Relaxed crystal structures

Sm2Pt9Al3 (C2/c), relaxed in r2SCAN:
{"group": "C2/c", "cell": {"a": 13.291, "b": 7.641, "c": 10.287, "beta": 115.4}, "sites": [["Sm", "8f", 0.1699, 0.0838, 0.25], ["Pt", "4e", 0, 0.364, 0.25], ["Pt", "8f", 0.0583, 0.0887, 0.925], ["Pt", "8f", 0.1043, 0.4172, 0.0709], ["Pt", "8f", 0.1067, 0.3113, 0.7491], ["Pt", "8f", 0.2225, 0.4192, 0.4289], ["Al", "4c", 0.25, 0.25, 0], ["Al", "8f", 0.0878, 0.2349, 0.5002]]}

IrPt3Al2 (Pmma), relaxed in r2SCAN:
{"group": "Pmma", "cell": {"a": 16.197, "b": 3.949, "c": 5.398}, "sites": [["Pt", "2a", 0, 0, 0], ["Pt", "2f", 0.25, 0.5, 0.2078], ["Pt", "4i", 0.1595, 0, 0.4413], ["Pt", "4i", 0.1665, 0, 0.9382], ["Ir", "4j", 0.0696, 0.5, 0.6894], ["Al", "2c", 0, 0, 0.5], ["Al", "2f", 0.25, 0.5, 0.6969], ["Al", "4j", 0.0872, 0.5, 0.19]]}

CePt3Al2 (P6/mmm), relaxed in r2SCAN:
{"group": "P6/mmm", "cell": {"a": 5.605, "c": 3.95}, "sites": [["Ce", "1a", 0, 0, 0], ["Pt", "3g", 0.5, 0, 0.5], ["Al", "2c", "1/3", "2/3", 0]]}
